Relaxed structures from a DFT study of one Ta atom on free-standing monolayer 1H-MoTe2 with one Te vacancy in the upper face

They can include metastable forms and reference structures, such as a clean host or a free molecule. Learned potentials proposed many of the starting structures, and made any amorphous part.

A slab (Mo21TaTe41, net moment 3 μB), relaxed in r2SCAN+rVV10:
63
Lattice="15.928 3.0653 0 -10.6187 12.2614 0 0 0 18" pbc="T T F"
Te 5.258 15.298 7.037
Te 12.306 3.017 7.233
Te 3.454 12.22 7.232
Te 7.124 12.262 7.249
Te -1.744 3.104 7.254
Te 5.322 3.076 7.341
Te 0.015 6.134 7.33
Te 3.551 6.141 7.349
Te 10.619 6.128 7.343
Te -5.296 9.188 7.332
Te -1.783 9.177 7.348
Te 1.762 9.182 7.345
Te 5.309 9.213 7.339
Te -0.062 12.226 7.31
Te -3.558 12.25 7.334
Te 1.796 3.027 7.355
Te 8.83 3.066 7.354
Te -3.535 6.113 7.354
Te 7.079 6.145 7.363
Te 8.844 9.205 7.363
Te -7.1 12.292 7.353
Mo 14.192 3.994 8.943
Mo 5.249 13.358 8.943
Mo 1.488 0.856 9.119
Mo 5.342 1.054 9.142
Mo 0.017 4.075 9.097
Mo 3.588 4.104 9.144
Mo 10.644 4.074 9.115
Mo -1.758 7.131 9.14
Mo 1.776 7.147 9.144
Mo 12.419 7.1 9.12
Mo -5.302 7.154 9.144
Mo -7.083 10.225 9.096
Mo -3.55 10.219 9.143
Mo -0.011 10.211 9.132
Mo 3.537 10.25 9.112
Mo 7.053 10.279 9.121
Mo -1.788 13.264 9.133
Mo 1.731 13.263 9.062
Mo 7.075 4.098 9.154
Mo 5.307 7.182 9.151
Mo 8.857 7.155 9.152
Ta 5.078 15.191 10.709
Te -1.682 2.92 10.851
Te 1.751 2.965 10.87
Te 12.474 3.026 10.864
Te 8.87 3.063 10.921
Te -3.526 6.086 10.923
Te 0.012 6.093 10.926
Te 3.542 6.136 10.95
Te 7.081 6.147 10.946
Te 10.642 6.112 10.926
Te -5.334 9.208 10.926
Te -1.775 9.18 10.931
Te 1.778 9.211 10.922
Te 5.303 9.242 10.927
Te 8.825 9.233 10.924
Te -7.173 12.286 10.869
Te -3.551 12.256 10.949
Te -0.006 12.258 10.912
Te 3.546 12.359 10.863
Te 6.996 12.411 10.856
Te 5.313 3.068 10.963

A slab (Mo21TaTe41, net moment 1 μB), relaxed in r2SCAN+rVV10:
63
Lattice="15.928 3.0653 0 -10.6187 12.2614 0 0 0 18" pbc="T T F"
Ta 3.181 14.098 6.172
Te 5.286 15.301 7.913
Te -1.775 3.074 8.14
Te 7.092 12.238 8.145
Te 1.783 3.011 8.196
Te 5.31 3.054 8.226
Te 8.836 3.057 8.225
Te -3.538 6.12 8.22
Te 0.009 6.128 8.196
Te 3.542 6.103 8.235
Te 7.081 6.112 8.244
Te 10.602 6.144 8.212
Te -5.29 9.189 8.198
Te -1.758 9.191 8.226
Te 1.768 9.178 8.212
Te 5.317 9.156 8.215
Te 8.843 9.193 8.229
Te -7.102 12.278 8.193
Te -3.54 12.262 8.231
Te 0 12.258 8.198
Te 12.431 3.084 8.26
Te 3.58 12.276 8.253
Mo 1.588 0.898 9.908
Mo 14.346 4.108 9.878
Mo 5.421 13.419 9.878
Mo 5.285 1.021 10.011
Mo 3.534 4.044 10.014
Mo -0.004 4.058 9.959
Mo 7.077 4.061 10.035
Mo 10.605 4.108 10.002
Mo -1.755 7.132 10.007
Mo 1.764 7.142 10.013
Mo 5.31 7.136 10.03
Mo 12.403 7.114 9.996
Mo -5.309 7.155 10.011
Mo 8.854 7.154 10.028
Mo -7.092 10.213 9.961
Mo -3.54 10.21 10.013
Mo 0.019 10.228 10.014
Mo 3.556 10.184 9.997
Mo 7.056 10.235 10.001
Mo -1.75 13.277 10.023
Mo 1.761 13.269 10.011
Te 1.695 2.92 11.744
Te 12.538 3.107 11.718
Te -7.221 12.249 11.747
Te 3.653 12.352 11.721
Te -1.698 2.98 11.773
Te 5.291 3.038 11.828
Te 8.879 3.058 11.821
Te -3.53 6.102 11.793
Te 0.007 6.082 11.791
Te 3.52 6.092 11.812
Te 7.083 6.118 11.824
Te 10.637 6.125 11.815
Te -5.332 9.209 11.792
Te -1.76 9.184 11.799
Te 1.788 9.199 11.807
Te 5.308 9.199 11.814
Te 8.834 9.222 11.806
Te -3.556 12.256 11.806
Te 0.025 12.265 11.827
Te 7.046 12.357 11.772

A slab (Mo21TaTe41, net moment 1 μB), relaxed in r2SCAN+rVV10:
63
Lattice="15.928 3.0653 0 -10.6187 12.2614 0 0 0 18" pbc="T T F"
Te 1.697 2.963 7.096
Te 5.285 3.014 7.123
Te 8.884 3.05 7.101
Te 12.497 3.042 7.113
Te -1.765 3.05 7.147
Te -3.515 6.122 7.118
Te 3.551 6.084 7.088
Te 7.103 6.1 7.099
Te 8.897 9.143 7.126
Te -1.734 9.178 7.098
Te 1.826 9.189 7.099
Te -7.163 12.178 7.1
Te -3.541 12.234 7.088
Te 7.128 12.192 7.146
Te 0.041 12.255 7.128
Te 3.626 12.332 7.132
Te 0.012 6.085 7.163
Te 10.68 6.112 7.179
Te -5.3 9.166 7.171
Te 5.367 9.179 7.179
Ta 4.902 15.04 7.774
Mo 1.759 0.968 8.913
Mo 3.484 4.046 8.895
Mo 10.674 4.016 8.925
Mo 7.095 4.061 8.886
Mo -5.276 7.091 8.94
Mo 1.823 7.142 8.895
Mo 5.322 7.08 8.907
Mo 8.86 7.11 8.927
Mo -1.774 7.159 8.921
Mo -3.481 10.214 8.903
Mo 0.043 10.185 8.897
Mo 3.553 10.239 8.924
Mo -5.335 13.199 8.894
Mo -1.772 13.267 8.89
Mo 1.807 13.289 8.942
Mo -0.006 4.005 8.951
Mo -3.473 4.137 8.968
Mo -7.106 10.181 8.959
Mo 7.196 10.167 8.97
Mo 13.932 4.271 9.107
Mo 5.441 12.931 9.113
Te 5.293 3.017 10.65
Te 5.228 15.232 10.601
Te 1.768 2.998 10.737
Te 8.844 3.04 10.691
Te 0.036 6.123 10.678
Te 3.548 6.077 10.701
Te 7.084 6.073 10.711
Te 10.657 6.091 10.698
Te -5.255 9.181 10.693
Te -1.728 9.197 10.714
Te 1.803 9.166 10.702
Te 5.336 9.151 10.686
Te -7.096 12.227 10.738
Te -3.535 12.247 10.697
Te -0.003 12.232 10.681
Te 12.317 2.999 10.847
Te -3.506 6.162 10.764
Te 8.919 9.107 10.762
Te 3.495 12.188 10.829
Te -1.757 3.189 10.899
Te 7.251 12.122 10.912

A slab (Mo21TaTe41, net moment 1 μB), relaxed in r2SCAN+rVV10:
63
Lattice="15.928 3.0653 0 -10.6187 12.2614 0 0 0 18" pbc="T T F"
Ta 0.008 2.45 6.172
Te -0.003 0.026 7.913
Te 12.369 3.059 8.145
Te -7.061 12.255 8.139
Te 5.337 3.067 8.212
Te 8.858 3.066 8.228
Te -3.546 6.135 8.212
Te 0.005 6.126 8.198
Te 3.546 6.139 8.225
Te 7.069 6.132 8.244
Te 10.588 6.137 8.215
Te -5.309 9.183 8.196
Te -1.772 9.182 8.225
Te 1.779 9.19 8.231
Te 5.307 9.194 8.225
Te 8.832 9.202 8.234
Te -0.008 12.242 8.198
Te -3.542 12.259 8.22
Te 3.572 12.266 8.193
Te 7.033 12.271 8.196
Te -1.77 3.016 8.252
Te 1.772 3.013 8.259
Mo 1.702 0.842 9.877
Mo 14.228 3.916 9.878
Mo 5.301 13.496 9.908
Mo 5.277 1.022 9.995
Mo 0 4.095 10.01
Mo 3.572 4.082 10.001
Mo 7.086 4.075 10.027
Mo 10.653 4.092 10.001
Mo -1.763 7.124 10.014
Mo 1.762 7.132 10.022
Mo 12.359 7.149 9.997
Mo -5.308 7.156 10.012
Mo 5.295 7.16 10.034
Mo 8.842 7.154 10.03
Mo -7.095 10.229 9.959
Mo -3.557 10.209 10.006
Mo 0.001 10.215 10.012
Mo 3.559 10.233 10.011
Mo 7.052 10.238 10.013
Mo -1.76 13.275 10.011
Mo 1.779 13.29 9.96
Te -1.74 2.915 11.721
Te 1.739 2.908 11.718
Te 3.607 12.384 11.747
Te 6.998 12.393 11.743
Te 5.303 3.046 11.814
Te 12.495 3.04 11.771
Te 8.887 3.058 11.805
Te -3.539 6.107 11.807
Te -0.002 6.101 11.826
Te 3.526 6.101 11.82
Te 7.074 6.127 11.824
Te 10.629 6.124 11.814
Te -5.347 9.208 11.79
Te -1.778 9.187 11.799
Te 1.781 9.206 11.805
Te 5.303 9.219 11.828
Te 8.832 9.226 11.812
Te -7.182 12.235 11.773
Te -3.561 12.261 11.792
Te 0.03 12.268 11.792

A slab (Mo21TaTe41, net moment 3 μB), relaxed in r2SCAN+rVV10:
63
Lattice="15.928 3.0653 0 -10.6187 12.2614 0 0 0 18" pbc="T T F"
Te 5.31 15.276 7.005
Te 12.322 3.026 7.221
Te -7.026 12.207 7.226
Te -1.704 3.078 7.319
Te 1.71 3.081 7.313
Te 5.281 3.07 7.318
Te 8.825 3.077 7.341
Te -3.507 6.109 7.349
Te 10.629 6.134 7.319
Te 0.011 6.25 7.261
Te -5.267 9.155 7.301
Te -1.771 9.21 7.338
Te 1.783 9.229 7.349
Te 5.308 9.201 7.338
Te 7.127 12.231 7.254
Te -3.555 12.266 7.328
Te -0.048 12.25 7.297
Te 3.491 12.255 7.258
Te 3.524 6.13 7.368
Te 7.066 6.134 7.356
Te 8.855 9.183 7.356
Mo 1.667 0.85 8.963
Mo 14.253 3.906 8.964
Mo 5.316 13.402 8.964
Mo 5.261 1.026 9.097
Mo 3.518 4.042 9.12
Mo 7.046 4.08 9.138
Mo 10.651 4.092 9.097
Mo 0.006 4.3 9.098
Mo -5.284 7.143 9.131
Mo 8.861 7.132 9.143
Mo 12.405 7.103 9.116
Mo -1.737 7.168 9.136
Mo 1.746 7.188 9.143
Mo -7.048 10.203 9.059
Mo -3.554 10.221 9.122
Mo -0.004 10.248 9.13
Mo 7.063 10.243 9.118
Mo 3.569 10.272 9.121
Mo -1.781 13.282 9.12
Mo 1.727 13.297 9.06
Mo 5.3 7.17 9.15
Ta 5.308 15.308 10.683
Te -1.65 2.93 10.81
Te 1.649 2.93 10.817
Te -7.183 12.226 10.849
Te 7.043 12.376 10.849
Te 5.27 3.043 10.929
Te 12.476 3.047 10.856
Te 8.864 3.074 10.902
Te -3.505 6.089 10.913
Te 3.51 6.102 10.916
Te 7.071 6.126 10.936
Te 10.648 6.109 10.928
Te -5.317 9.19 10.908
Te -1.777 9.22 10.923
Te 5.31 9.228 10.934
Te 8.845 9.208 10.914
Te 1.793 9.256 10.921
Te -3.579 12.275 10.903
Te -0.002 12.287 10.912
Te 3.577 12.409 10.851
Te 0.006 6.208 10.995

A slab (Mo21TaTe41, net moment 3 μB), relaxed in r2SCAN+rVV10:
63
Lattice="15.928 3.0653 0 -10.6187 12.2614 0 0 0 18" pbc="T T F"
Te -6.895 12.134 7.015
Te -10.505 12.177 6.978
Te 7.155 12.168 7.125
Te 12.179 3.009 7.165
Te 5.249 3.053 7.246
Te -1.794 3.188 7.17
Te 0.02 6.296 7.172
Te -5.252 9.111 7.214
Te -3.55 12.239 7.248
Te -0.138 12.175 7.195
Te 1.728 3.038 7.26
Te 8.763 3.034 7.309
Te -3.523 6.115 7.266
Te 7.023 6.125 7.306
Te 10.583 6.088 7.26
Te 3.507 6.151 7.31
Te 8.84 9.145 7.296
Te -1.784 9.19 7.276
Te 5.27 9.227 7.299
Te 1.784 9.261 7.322
Te 3.529 12.388 7.398
Mo 2.03 0.689 8.827
Mo -0.256 1.783 8.868
Mo 5.659 13.374 8.948
Mo 3.505 4.059 9.049
Mo -0.092 4.394 9.015
Mo -7.035 10.164 8.964
Mo -3.574 10.202 9.048
Mo -5.363 13.241 9.014
Mo 6.978 4.053 9.08
Mo 10.528 4.088 9.087
Mo -5.287 7.127 9.057
Mo 8.831 7.099 9.085
Mo 12.31 7.136 9.052
Mo -1.745 7.154 9.067
Mo 1.729 7.192 9.097
Mo 5.272 7.186 9.102
Mo -0.046 10.23 9.093
Mo 7.066 10.242 9.059
Mo 3.551 10.281 9.11
Mo -1.82 13.21 9.081
Mo 1.418 13.205 9.077
Ta 3.424 14.947 9.077
Te -1.798 2.931 10.749
Te 1.62 2.85 10.67
Te 3.634 12.532 10.744
Te -5.319 9.16 10.834
Te 8.839 9.181 10.84
Te -7.104 12.142 10.844
Te 5.211 3.003 10.857
Te 8.753 3.031 10.858
Te -3.528 6.095 10.856
Te 3.49 6.098 10.866
Te 7.031 6.111 10.877
Te 10.595 6.11 10.891
Te -1.821 9.184 10.865
Te 5.305 9.248 10.895
Te 1.772 9.261 10.889
Te -3.624 12.236 10.851
Te 7.156 12.308 10.87
Te 12.179 3.006 11.022
Te -0.011 6.215 10.955
Te -0.143 12.187 10.979

A slab (Mo21TaTe41, net moment 3 μB), relaxed in r2SCAN+rVV10:
63
Lattice="15.928 3.0653 0 -10.6187 12.2614 0 0 0 18" pbc="T T F"
Te 12.178 3.006 6.978
Te -0.011 6.214 7.045
Te -0.143 12.187 7.02
Te 5.211 3.003 7.144
Te 8.753 3.031 7.143
Te -3.528 6.095 7.143
Te 3.49 6.097 7.134
Te 7.031 6.11 7.122
Te 10.595 6.11 7.109
Te -1.821 9.184 7.135
Te 5.305 9.248 7.104
Te 1.772 9.26 7.11
Te -3.624 12.236 7.149
Te 7.156 12.309 7.129
Te -5.319 9.16 7.165
Te 8.839 9.181 7.159
Te -7.103 12.142 7.156
Te 1.62 2.849 7.33
Te -1.798 2.929 7.253
Te 3.634 12.533 7.255
Mo 6.977 4.053 8.92
Mo 10.528 4.088 8.913
Mo -5.286 7.127 8.943
Mo 8.83 7.099 8.915
Mo 12.309 7.136 8.948
Mo -1.745 7.153 8.932
Mo 1.729 7.192 8.903
Mo 5.272 7.186 8.897
Mo -0.046 10.23 8.907
Mo 7.065 10.243 8.94
Mo 3.551 10.281 8.889
Mo -1.821 13.209 8.918
Mo 1.418 13.206 8.922
Ta 3.423 14.95 8.922
Mo 3.505 4.058 8.951
Mo -0.091 4.394 8.985
Mo -7.035 10.163 9.036
Mo -3.574 10.202 8.952
Mo -5.363 13.24 8.987
Mo -0.253 1.783 9.134
Mo 5.659 13.376 9.051
Mo 2.033 0.689 9.175
Te 3.53 12.388 10.601
Te 1.728 3.038 10.742
Te 8.762 3.034 10.69
Te -3.523 6.114 10.734
Te 7.022 6.125 10.695
Te 10.582 6.088 10.74
Te 3.507 6.151 10.69
Te 8.839 9.145 10.703
Te -1.783 9.19 10.723
Te 5.27 9.228 10.701
Te 1.784 9.261 10.678
Te 12.178 3.009 10.835
Te 5.249 3.053 10.755
Te -1.794 3.187 10.829
Te 0.019 6.296 10.828
Te -5.252 9.111 10.786
Te -3.549 12.238 10.753
Te -0.137 12.175 10.804
Te 7.154 12.168 10.875
Te -6.893 12.133 10.987
Te -10.505 12.177 11.022

A slab (Mo21TaTe41, net moment 3 μB), relaxed in r2SCAN+rVV10:
63
Lattice="15.928 3.0653 0 -10.6187 12.2614 0 0 0 18" pbc="T T F"
Te 1.684 3.006 7.101
Te -1.776 3.097 7.147
Te 5.274 3.053 7.126
Te 8.876 3.088 7.103
Te 12.496 3.078 7.123
Te 3.54 6.122 7.091
Te 7.092 6.138 7.102
Te -3.528 6.164 7.122
Te -1.748 9.218 7.1
Te 1.811 9.226 7.102
Te 8.884 9.182 7.129
Te -7.178 12.22 7.102
Te 7.11 12.231 7.15
Te -3.552 12.274 7.092
Te 0.031 12.291 7.13
Te 3.611 12.358 7.127
Te 0 6.127 7.167
Te 10.671 6.151 7.183
Te -5.315 9.207 7.174
Te 5.354 9.214 7.182
Ta 4.885 15.084 7.777
Mo 1.745 1.01 8.915
Mo 3.473 4.086 8.899
Mo 7.085 4.098 8.889
Mo 10.665 4.055 8.927
Mo -5.29 7.132 8.942
Mo 5.311 7.117 8.91
Mo 8.85 7.149 8.929
Mo -1.787 7.201 8.925
Mo 1.812 7.18 8.899
Mo 0.029 10.223 8.9
Mo -3.495 10.254 8.905
Mo 3.54 10.275 8.928
Mo -5.347 13.238 8.896
Mo -1.781 13.306 8.893
Mo 1.804 13.311 8.945
Mo -0.019 4.049 8.956
Mo -3.484 4.179 8.972
Mo -7.122 10.223 8.96
Mo 7.182 10.205 8.972
Mo 13.927 4.327 9.113
Mo 5.413 12.969 9.111
Te 5.214 15.273 10.602
Te 1.755 3.04 10.74
Te 5.282 3.055 10.653
Te 8.837 3.079 10.694
Te 3.536 6.116 10.705
Te 7.075 6.111 10.713
Te 10.647 6.13 10.701
Te 0.023 6.165 10.683
Te -5.272 9.222 10.695
Te -1.743 9.238 10.719
Te 1.789 9.204 10.706
Te 5.324 9.187 10.689
Te -7.111 12.268 10.74
Te -3.547 12.288 10.698
Te -0.014 12.27 10.684
Te 12.313 3.035 10.843
Te -3.52 6.205 10.768
Te 8.906 9.146 10.765
Te 3.482 12.219 10.838
Te -1.768 3.237 10.909
Te 7.23 12.164 10.908

A slab (Mo21TaTe41, net moment 3 μB), relaxed in r2SCAN+rVV10:
63
Lattice="15.928 3.0653 0 -10.6187 12.2614 0 0 0 18" pbc="T T F"
Te -1.767 3.244 7.088
Te 7.223 12.166 7.099
Te 12.319 3.033 7.164
Te -3.523 6.207 7.235
Te 8.904 9.147 7.238
Te 3.48 12.212 7.158
Te 1.756 3.043 7.262
Te 5.284 3.056 7.35
Te 8.84 3.078 7.309
Te 3.537 6.115 7.297
Te 7.076 6.11 7.29
Te 10.648 6.129 7.301
Te 0.022 6.168 7.318
Te -5.276 9.224 7.308
Te -1.746 9.238 7.283
Te 1.787 9.201 7.296
Te 5.323 9.184 7.314
Te -7.111 12.269 7.263
Te -3.547 12.288 7.306
Te -0.013 12.268 7.318
Te 5.215 15.275 7.398
Mo 13.935 4.337 8.886
Mo 5.398 12.97 8.891
Mo -0.019 4.053 9.045
Mo -3.484 4.18 9.03
Mo -7.125 10.225 9.044
Mo 7.179 10.204 9.031
Mo 1.744 1.013 9.086
Mo 3.475 4.086 9.104
Mo 7.088 4.096 9.114
Mo 10.669 4.055 9.075
Mo -5.293 7.134 9.061
Mo 5.311 7.115 9.092
Mo 8.851 7.149 9.074
Mo -1.788 7.202 9.077
Mo 1.812 7.179 9.103
Mo 0.026 10.222 9.102
Mo -3.497 10.253 9.097
Mo 3.538 10.273 9.074
Mo -5.348 13.24 9.107
Mo -1.778 13.307 9.11
Mo 1.812 13.298 9.057
Ta 4.885 15.087 10.224
Te -0.001 6.129 10.835
Te 10.673 6.151 10.82
Te -5.318 9.208 10.829
Te 5.352 9.212 10.821
Te 1.684 3.009 10.901
Te -1.774 3.102 10.856
Te 5.276 3.053 10.877
Te 8.88 3.088 10.9
Te 12.507 3.075 10.872
Te 3.54 6.122 10.912
Te 7.094 6.137 10.9
Te -3.53 6.164 10.88
Te -1.75 9.218 10.903
Te 1.809 9.224 10.9
Te 8.883 9.182 10.874
Te -7.18 12.222 10.901
Te 7.103 12.233 10.85
Te -3.552 12.275 10.91
Te 0.032 12.289 10.872
Te 3.609 12.349 10.881

A slab (Mo21TaTe41, net moment 3 μB), relaxed in r2SCAN+rVV10:
63
Lattice="15.928 3.0653 0 -10.6187 12.2614 0 0 0 18" pbc="T T F"
Te -6.887 12.14 7.036
Te -10.476 12.169 6.995
Te 8.68 2.973 7.194
Te 12.283 2.979 7.249
Te -1.769 3.242 7.194
Te -3.491 6.262 7.192
Te 0.053 6.272 7.22
Te -5.244 9.135 7.243
Te -3.522 12.203 7.247
Te 7.157 12.18 7.18
Te 1.725 2.975 7.33
Te 5.259 3.03 7.307
Te 3.546 6.103 7.315
Te 7.083 6.096 7.321
Te 8.89 9.135 7.291
Te -1.705 9.227 7.272
Te 1.846 9.245 7.309
Te 5.343 9.176 7.316
Te -0.018 12.268 7.307
Te 3.623 12.31 7.264
Te 10.695 6.048 7.413
Mo 2.032 0.662 8.874
Mo 5.539 13.351 8.932
Ta -0.374 1.689 9.01
Mo -7.028 10.19 8.978
Mo -5.315 13.184 9.037
Mo 10.345 3.759 9.1
Mo 3.488 4.038 9.088
Mo 7.053 4.033 9.103
Mo -3.44 4.428 9.098
Mo -0.029 4.357 9.069
Mo 12.693 4.897 9.089
Mo -5.258 7.117 9.073
Mo 5.315 7.121 9.114
Mo 8.848 7.126 9.107
Mo -1.738 7.201 9.086
Mo 1.801 7.188 9.101
Mo -3.507 10.189 9.059
Mo 0.037 10.23 9.089
Mo 7.142 10.217 9.074
Mo 3.616 10.278 9.087
Mo 1.805 13.241 9.07
Mo -1.863 13.271 9.088
Te 1.639 2.788 10.739
Te 10.706 6.049 10.794
Te -5.307 9.183 10.828
Te 7.142 12.332 10.839
Te 3.725 12.43 10.8
Te 5.237 2.98 10.857
Te 12.317 2.965 10.91
Te 3.526 6.081 10.897
Te 7.085 6.091 10.902
Te -1.731 9.238 10.883
Te 5.355 9.213 10.878
Te 8.886 9.178 10.883
Te 1.848 9.263 10.884
Te -7.065 12.133 10.883
Te -3.581 12.198 10.879
Te -0.011 12.274 10.86
Te 8.681 2.954 11.005
Te -1.74 3.214 10.958
Te -3.507 6.285 10.981
Te 0.044 6.251 10.951

A slab (Mo21TaTe41, net moment 3 μB), relaxed in r2SCAN+rVV10:
63
Lattice="15.928 3.0653 0 -10.6187 12.2614 0 0 0 18" pbc="T T F"
Te -6.922 12.222 7.04
Te 8.691 3.02 7.092
Te -1.738 3.226 7.098
Te -3.454 6.27 7.093
Te 0.033 6.287 7.086
Te 9.047 9.108 7.09
Te 1.683 9.179 7.081
Te -0.15 12.231 7.122
Te 3.326 12.237 7.102
Te 7.382 12.241 7.106
Te 12.324 2.996 7.208
Te 5.262 3.09 7.233
Te 3.552 6.17 7.199
Te 7.096 6.178 7.206
Te -5.209 9.167 7.169
Te -1.765 9.235 7.158
Te -3.557 12.247 7.186
Te 1.697 2.956 7.283
Te 10.738 6.071 7.313
Te 5.366 9.387 7.256
Te 5.442 14.611 8.599
Mo 3.256 10.199 8.945
Mo 5.36 11.802 8.876
Mo 2.2 0.805 9.016
Ta -0.325 1.869 9
Mo 10.35 3.823 8.993
Mo 3.485 4.129 8.997
Mo 7.068 4.113 8.993
Mo -3.389 4.465 9.013
Mo -0.032 4.466 8.991
Mo 12.723 4.956 9.027
Mo -5.215 7.11 8.986
Mo -1.724 7.229 8.99
Mo 1.765 7.22 8.981
Mo 5.319 7.227 8.972
Mo 8.889 7.189 8.993
Mo -3.497 10.198 8.991
Mo -0.025 10.204 8.972
Mo 7.488 10.195 8.953
Mo -6.838 10.322 8.978
Mo 1.538 13.18 8.954
Mo -5.3 13.259 8.996
Mo -1.854 13.298 8.988
Te 5.364 9.418 10.629
Te 1.678 2.97 10.74
Te 10.722 6.077 10.699
Te 3.427 12.311 10.718
Te 7.268 12.314 10.721
Te 12.319 2.953 10.772
Te 5.262 3.091 10.76
Te 3.556 6.195 10.77
Te 7.081 6.192 10.767
Te -5.228 9.172 10.802
Te -1.749 9.245 10.811
Te -3.543 12.243 10.796
Te -0.114 12.231 10.82
Te 8.69 3.018 10.892
Te -1.735 3.254 10.92
Te -3.462 6.299 10.902
Te 0.042 6.3 10.886
Te 9.013 9.142 10.867
Te 1.709 9.211 10.852
Te -6.897 12.21 10.96

A slab (Mo21TaTe41, net moment 3 μB), relaxed in r2SCAN+rVV10:
63
Lattice="15.928 3.0653 0 -10.6187 12.2614 0 0 0 18" pbc="T T F"
Te 11.78 3.454 6.506
Te -10.518 12.209 7.496
Te 3.49 12.245 7.588
Te 8.75 3.004 7.717
Te 10.603 6.247 7.747
Te -7.062 12.297 7.746
Te 7.036 12.255 7.741
Te 1.784 3.113 7.78
Te 5.304 3.07 7.811
Te -3.534 6.144 7.778
Te 0.001 6.144 7.82
Te 3.529 6.124 7.829
Te 7.057 6.135 7.792
Te -5.337 9.193 7.794
Te -1.794 9.156 7.819
Te 5.283 9.185 7.82
Te 8.822 9.215 7.791
Te -3.531 12.222 7.791
Te 0.009 12.189 7.804
Te 1.749 9.204 7.853
Te -1.747 2.917 7.971
Ta 13.442 2.705 8.381
Mo 10.634 4.051 9.338
Mo 5.173 13.339 9.405
Mo 1.669 1.038 9.492
Mo -7.137 10.255 9.539
Mo 0.046 4.143 9.633
Mo 3.54 4.066 9.616
Mo 7.1 4.094 9.59
Mo -3.562 4.152 9.598
Mo -5.324 7.14 9.591
Mo -1.796 7.115 9.627
Mo 5.302 7.13 9.614
Mo 1.775 7.159 9.632
Mo 8.814 7.167 9.589
Mo -3.561 10.194 9.601
Mo -0.069 10.172 9.641
Mo 7.057 10.243 9.579
Mo 3.553 10.297 9.598
Mo -5.293 13.274 9.574
Mo -1.744 13.267 9.563
Mo 1.84 12.906 9.677
Mo -0.88 1.111 9.869
Te 12.664 3.035 10.973
Te 8.974 3.077 11.289
Te 10.633 6.034 11.274
Te -7.18 12.293 11.322
Te 6.955 12.398 11.282
Te 1.73 2.983 11.407
Te 5.34 3.044 11.387
Te -3.584 6.138 11.433
Te 3.54 6.108 11.422
Te 7.086 6.122 11.406
Te 0.015 6.158 11.439
Te -5.386 9.215 11.36
Te -1.832 9.155 11.43
Te 1.786 9.232 11.399
Te 5.3 9.209 11.381
Te 8.818 9.215 11.39
Te -3.536 12.261 11.375
Te -1.729 3.133 11.468
Te -0.061 12.214 11.468
Te 3.667 12.295 11.494

A slab (Mo21TaTe41, net moment 3 μB), relaxed in r2SCAN+rVV10:
63
Lattice="15.928 3.0653 0 -10.6187 12.2614 0 0 0 18" pbc="T T F"
Te 12.132 2.931 6.98
Te -6.848 12.112 6.979
Te 8.747 3.041 7.222
Te 0.01 6.255 7.205
Te -3.477 12.209 7.213
Te 3.552 12.276 7.245
Te 5.304 15.282 7.166
Te 5.285 3.039 7.26
Te -1.808 3.088 7.286
Te 1.788 3.092 7.287
Te -3.527 6.1 7.293
Te 3.528 6.139 7.316
Te 7.034 6.144 7.283
Te 10.572 6.117 7.281
Te -5.272 9.122 7.261
Te -1.766 9.162 7.273
Te 1.802 9.205 7.298
Te 5.306 9.219 7.311
Te 8.835 9.191 7.287
Te -0.018 12.191 7.253
Te 7.07 12.264 7.25
Mo 2.269 0.816 8.882
Mo 13.632 3.89 8.887
Mo 10.532 4.008 9.006
Mo -7.043 10.231 9.003
Mo -3.526 10.205 9.049
Mo -5.254 13.2 9.002
Mo -1.777 13.267 9.031
Mo 1.739 13.309 9.001
Mo 5.307 13.356 8.995
Ta -0.013 1.877 9.113
Mo 3.554 4.069 9.083
Mo 7.034 4.07 9.054
Mo -0.004 4.432 9.115
Mo -5.294 7.107 9.081
Mo -1.757 7.143 9.098
Mo 8.808 7.143 9.076
Mo 12.347 7.129 9.081
Mo 1.753 7.175 9.111
Mo 5.288 7.17 9.1
Mo -0.004 10.176 9.076
Mo 3.54 10.279 9.09
Mo 7.09 10.255 9.083
Te 5.311 2.989 10.838
Te 8.793 3.038 10.84
Te 10.568 6.064 10.835
Te -5.311 9.173 10.83
Te -3.508 12.24 10.842
Te 0.003 12.248 10.822
Te 3.562 12.408 10.83
Te 7.06 12.383 10.821
Te -1.822 2.955 10.887
Te 1.796 2.955 10.888
Te 12.243 2.985 10.911
Te -3.54 6.088 10.885
Te 3.531 6.112 10.887
Te 7.051 6.112 10.874
Te -1.788 9.199 10.877
Te 1.794 9.242 10.891
Te 5.312 9.242 10.88
Te 8.836 9.195 10.878
Te -6.961 12.17 10.906
Te 0.001 6.261 11.021

A slab (Mo21TaTe41, net moment 3 μB), relaxed in r2SCAN+rVV10:
63
Lattice="15.928 3.0653 0 -10.6187 12.2614 0 0 0 18" pbc="T T F"
Te 8.697 2.97 6.981
Te 12.27 2.963 7.02
Te -3.499 6.288 6.993
Te -0.067 12.219 7.026
Te 5.242 3.02 7.104
Te -1.681 3.153 7.101
Te 3.537 6.114 7.097
Te 7.097 6.113 7.087
Te 0.047 6.202 7.081
Te -1.719 9.221 7.098
Te 5.376 9.244 7.135
Te 8.909 9.182 7.119
Te 1.854 9.28 7.09
Te -7.137 12.152 7.137
Te -3.586 12.224 7.103
Te 7.206 12.267 7.123
Te 1.697 2.836 7.211
Te 10.732 6.087 7.181
Te -5.284 9.198 7.163
Te 3.738 12.523 7.245
Mo 10.346 3.83 8.872
Mo 7.064 4.046 8.875
Mo 3.508 4.054 8.892
Mo 0.067 4.215 8.915
Mo -3.387 4.452 8.889
Mo 12.713 4.93 8.885
Mo -5.234 7.128 8.924
Mo 5.335 7.141 8.88
Mo 8.873 7.129 8.883
Mo -1.755 7.197 8.896
Mo 1.8 7.223 8.88
Mo -3.48 10.21 8.915
Mo 0.044 10.247 8.892
Mo 3.602 10.29 8.903
Mo -5.334 13.233 8.916
Mo 1.551 13.193 8.909
Mo -1.805 13.261 8.886
Mo -7.025 10.172 9.013
Mo 7.189 10.216 8.952
Ta 3.719 14.844 8.968
Mo 1.826 0.757 9.056
Mo 5.747 13.202 9.128
Te 10.732 6.076 10.577
Te 1.757 2.986 10.692
Te -1.701 3.149 10.697
Te 5.264 3.056 10.674
Te 3.545 6.126 10.662
Te 7.095 6.105 10.667
Te 0.056 6.22 10.713
Te 8.937 9.117 10.715
Te -5.203 9.166 10.739
Te -1.697 9.214 10.703
Te 5.346 9.196 10.678
Te 1.842 9.252 10.686
Te -3.547 12.24 10.704
Te 3.604 12.342 10.667
Te 8.699 2.988 10.771
Te 12.228 2.977 10.771
Te -3.47 6.258 10.813
Te -6.992 12.216 10.824
Te -0.085 12.213 10.764
Te 7.302 12.11 10.949
Te -10.457 12.171 11.019
